Relaxed structures from a DFT study of these cases:
- F in place of one Ti atom 1.0 Å below the Si-terminated C54-TiSi2(111) surface; axes a < b < c
- F in place of one Ti atom 1.8 Å below the Si-terminated C54-TiSi2(111) surface; axes a < b < c
- F in place of one Ti atom 4.7 Å below the Si-terminated C54-TiSi2(111) surface; axes a < b < c

They can include metastable forms, forms that only their symmetry keeps from distorting, and reference structures, such as a clean host or a free molecule. Many lattices were held, and may come from another functional. Learned potentials proposed many of the starting structures, and made any amorphous part.

A slab (1 F, 36 Si and 17 Ti atoms), relaxed in rev-vdW-DF2 with the first 15 atoms held:
54
Lattice="7.6399 0 0 -3.5942 8.9087 0 0 0 24.4" pbc="T T F"
Si 1.923 2.756 5.5
Si -1.822 5.725 5.5
Si 2.073 8.695 5.5
Si 4.988 2.775 6.434
Si 1.243 5.744 6.434
Si -2.502 8.714 6.434
Ti 3.425 0.784 6.756
Ti -0.319 3.754 6.756
Ti 3.576 6.724 6.756
Ti 6.49 0.804 7.689
Ti 2.746 3.773 7.689
Ti -0.999 6.743 7.689
Si 1.183 1.783 8.011
Si 5.079 4.752 8.011
Si 1.334 7.722 8.011
Si 4.264 1.831 8.923
Si 0.52 4.8 8.921
Si 4.407 7.778 8.927
Si -1.099 2.859 9.204
Si 2.795 5.836 9.212
Si -0.946 8.806 9.211
Si 1.946 2.837 10.138
Si -1.794 5.821 10.134
Si 2.108 8.788 10.144
Ti 0.394 0.861 10.525
Ti 4.272 3.847 10.483
Ti 0.539 6.806 10.503
Ti 3.432 0.892 11.439
Ti -0.309 3.87 11.411
Ti 3.59 6.862 11.431
Si 5.778 1.821 11.682
Si 2.031 4.813 11.687
Si -1.722 7.78 11.688
Si 1.245 1.932 12.731
Si 5.14 4.886 12.686
Si 1.405 7.875 12.702
Si 3.518 2.965 12.942
Si -0.223 5.916 12.986
Si 7.333 0.002 13.174
Si -1.115 2.986 13.641
Si 2.813 5.907 13.674
Si -0.921 8.814 13.734
Ti 4.956 0.985 14.302
Ti 1.235 3.973 14.337
Ti -2.49 6.856 14.356
Ti 4.387 3.93 15.117
Ti 0.683 6.982 15.136
Si 2.62 2.043 15.325
Si -0.947 5.099 15.51
Si 3.066 8.242 15.542
Si -0.893 2.762 15.922
Si 2.921 5.866 16.006
Si -0.832 8.778 16.09
F 3.631 8.875 16.968

A slab (1 F, 36 Si and 17 Ti atoms), relaxed in rev-vdW-DF2 with the first 15 atoms held:
54
Lattice="7.6399 0 0 -3.5942 8.9087 0 0 0 24.4" pbc="T T F"
Si 1.923 2.756 5.5
Si -1.822 5.725 5.5
Si 2.073 8.695 5.5
Si 4.988 2.775 6.434
Si 1.243 5.744 6.434
Si -2.502 8.714 6.434
Ti 3.425 0.784 6.756
Ti -0.319 3.754 6.756
Ti 3.576 6.724 6.756
Ti 6.49 0.804 7.689
Ti 2.746 3.773 7.689
Ti -0.999 6.743 7.689
Si 1.183 1.783 8.011
Si 5.079 4.752 8.011
Si 1.334 7.722 8.011
Si 4.253 1.834 8.924
Si 0.509 4.797 8.934
Si 4.414 7.756 8.932
Si -1.102 2.863 9.22
Si 2.787 5.827 9.219
Si -0.952 8.788 9.203
Si 1.934 2.872 10.144
Si 2.102 8.777 10.144
Si -1.796 5.831 10.157
Ti 0.394 0.853 10.511
Ti 4.276 3.839 10.516
Ti 0.549 6.803 10.52
Ti 3.424 0.912 11.374
Ti 3.582 6.859 11.416
Ti -0.319 3.852 11.463
Si 5.766 1.833 11.638
Si 2.05 4.816 11.772
Si -1.705 7.794 11.756
Si 1.246 1.882 12.701
Si 5.146 4.873 12.724
Si 1.369 7.915 12.738
Si 3.52 2.933 13.015
Si -0.201 5.915 12.985
Si 3.691 8.876 13.002
Si 2.883 0.038 13.761
Si 6.463 2.732 13.775
Si 2.828 5.949 13.863
Ti -2.405 6.961 14.241
Ti 1.198 3.889 14.277
Ti 0.471 1.003 15.144
Ti 4.368 4.04 15.186
Ti 0.733 7.045 15.169
Si 2.804 2.076 15.496
Si -0.938 5.19 15.456
Si 3.391 7.196 15.861
Si -0.978 2.93 16.111
F 2.228 8.493 16.138
Si -1.069 8.641 16.082
Si 2.261 5.198 16.267

A slab (1 F, 36 Si and 17 Ti atoms), relaxed in rev-vdW-DF2 with the first 15 atoms held:
54
Lattice="7.6399 0 0 -3.5942 8.9087 0 0 0 24.4" pbc="T T F"
Si 1.923 2.756 5.5
Si -1.822 5.725 5.5
Si 2.073 8.695 5.5
Si 4.988 2.775 6.434
Si 1.243 5.744 6.434
Si -2.502 8.714 6.434
Ti 3.425 0.784 6.756
Ti -0.319 3.754 6.756
Ti 3.576 6.724 6.756
Ti 6.49 0.804 7.689
Ti 2.746 3.773 7.689
Ti -0.999 6.743 7.689
Si 1.183 1.783 8.011
Si 5.079 4.752 8.011
Si 1.334 7.722 8.011
Si 4.257 1.833 8.927
Si 0.509 4.797 8.936
Si 4.417 7.763 8.929
Si -1.102 2.861 9.222
Si 2.789 5.828 9.21
Si -0.948 8.793 9.208
Si 1.946 2.865 10.135
Si -1.8 5.837 10.149
Si 2.104 8.788 10.128
Ti 0.403 0.864 10.513
Ti 4.285 3.838 10.512
Ti 0.546 6.81 10.515
Ti 3.434 0.908 11.39
Ti 3.572 6.859 11.412
Ti -0.313 3.854 11.459
Si 5.786 1.822 11.676
Si 2.037 4.805 11.73
Si -1.721 7.792 11.762
Si 1.263 1.921 12.721
Si 5.172 4.861 12.716
Si 1.385 7.959 12.757
Si 3.539 2.963 12.994
Si -0.215 5.927 12.967
Si 3.715 8.905 12.968
Si 2.85 5.932 13.729
Si -1.133 2.81 13.814
Si -0.729 8.867 13.763
Ti 1.266 3.971 14.325
Ti -2.47 6.907 14.302
Ti 0.64 6.979 15.132
Ti 0.465 0.99 15.159
Ti 4.438 3.976 15.194
Si 2.72 2.001 15.314
Si -0.946 5.133 15.44
Si 2.882 8.042 15.368
Si 2.754 5.672 16.068
Si -1.164 8.525 16.091
Si -0.781 2.941 16.164
F 3.858 2.421 16.576

A slab (1 F, 36 Si and 17 Ti atoms), relaxed in rev-vdW-DF2 with the first 15 atoms held:
54
Lattice="7.6399 0 0 -3.5942 8.9087 0 0 0 24.4" pbc="T T F"
Si 1.923 2.756 5.5
Si -1.822 5.725 5.5
Si 2.073 8.695 5.5
Si 4.988 2.775 6.434
Si 1.243 5.744 6.434
Si -2.502 8.714 6.434
Ti 3.425 0.784 6.756
Ti -0.319 3.754 6.756
Ti 3.576 6.724 6.756
Ti 6.49 0.804 7.689
Ti 2.746 3.773 7.689
Ti -0.999 6.743 7.689
Si 1.183 1.783 8.011
Si 5.079 4.752 8.011
Si 1.334 7.722 8.011
Si 4.249 1.856 8.875
Si 0.515 4.789 8.927
Si 4.452 7.783 8.906
Si 2.791 5.864 9.192
Si -1.119 2.839 9.254
Si -0.885 8.831 9.348
Si 1.855 2.927 10.065
Si 2.088 8.797 10.119
Si -1.771 5.853 10.161
Ti 0.383 0.862 10.481
Ti 4.271 3.899 10.486
Ti 0.578 6.783 10.523
Ti -0.319 3.872 11.442
Ti 3.639 6.821 11.428
Si -1.609 7.933 11.64
Si 2.02 4.847 11.742
F 3.783 2.355 11.831
Si 5.987 1.614 11.889
Si 1.015 1.913 12.708
Si 1.482 7.81 12.741
Si 5.197 4.955 12.763
Si -0.196 5.913 13.02
Si 3.784 8.756 13.074
Si 3.247 2.387 13.575
Si -1.169 3.04 13.75
Si -0.72 8.852 13.691
Si 2.948 5.82 13.772
Ti 1.296 3.884 14.365
Ti 5.143 0.899 14.523
Ti -2.359 6.957 14.455
Ti 0.581 1.013 15.179
Ti 4.42 3.96 15.187
Ti 0.715 6.954 15.165
Si -0.873 5.064 15.546
Si 3.043 8.018 15.573
Si 2.754 2.256 16.061
Si -1.043 2.726 16.093
Si 2.809 5.678 16.14
Si -0.842 8.723 16.077

A slab (1 F, 36 Si and 17 Ti atoms), relaxed in rev-vdW-DF2 with the first 15 atoms held:
54
Lattice="7.6399 0 0 -3.5942 8.9087 0 0 0 24.4" pbc="T T F"
Si 1.923 2.756 5.5
Si -1.822 5.725 5.5
Si 2.073 8.695 5.5
Si 4.988 2.775 6.434
Si 1.243 5.744 6.434
Si -2.502 8.714 6.434
Ti 3.425 0.784 6.756
Ti -0.319 3.754 6.756
Ti 3.576 6.724 6.756
Ti 6.49 0.804 7.689
Ti 2.746 3.773 7.689
Ti -0.999 6.743 7.689
Si 1.183 1.783 8.011
Si 5.079 4.752 8.011
Si 1.334 7.722 8.011
Si 4.291 1.953 8.813
Si 0.542 4.778 8.935
Si 4.452 7.686 8.917
Si 2.821 5.771 9.232
Si -1.093 8.87 9.153
Si -1.06 2.842 9.263
Si 2.331 8.634 10.028
Si 1.999 2.838 10.146
Si -1.764 5.833 10.15
Ti 0.394 0.865 10.495
Ti 4.346 3.837 10.519
Ti 0.593 6.757 10.565
F 4.308 0.093 10.772
Ti -0.242 3.913 11.429
Ti 3.62 6.801 11.433
Si -1.681 7.808 11.699
Si 5.846 1.888 11.808
Si 2.107 4.746 11.765
Si 1.331 1.89 12.677
Si 5.206 4.869 12.725
Si 3.671 2.769 12.914
Si 1.572 7.656 12.92
Si 3.702 8.905 12.942
Si -0.196 5.917 13.027
Si -0.717 8.897 13.666
Si -0.923 2.974 13.756
Si 2.984 5.813 13.791
Ti 5.163 0.947 14.43
Ti 1.391 3.881 14.401
Ti -2.342 6.907 14.392
Ti 0.587 0.966 15.102
Ti 4.481 3.933 15.123
Ti 0.737 6.864 15.22
Si 2.913 2.028 15.458
Si -0.859 5.014 15.529
Si 3.057 7.966 15.476
Si -1.008 2.673 16.097
Si -0.893 8.623 16.06
Si 2.878 5.635 16.157
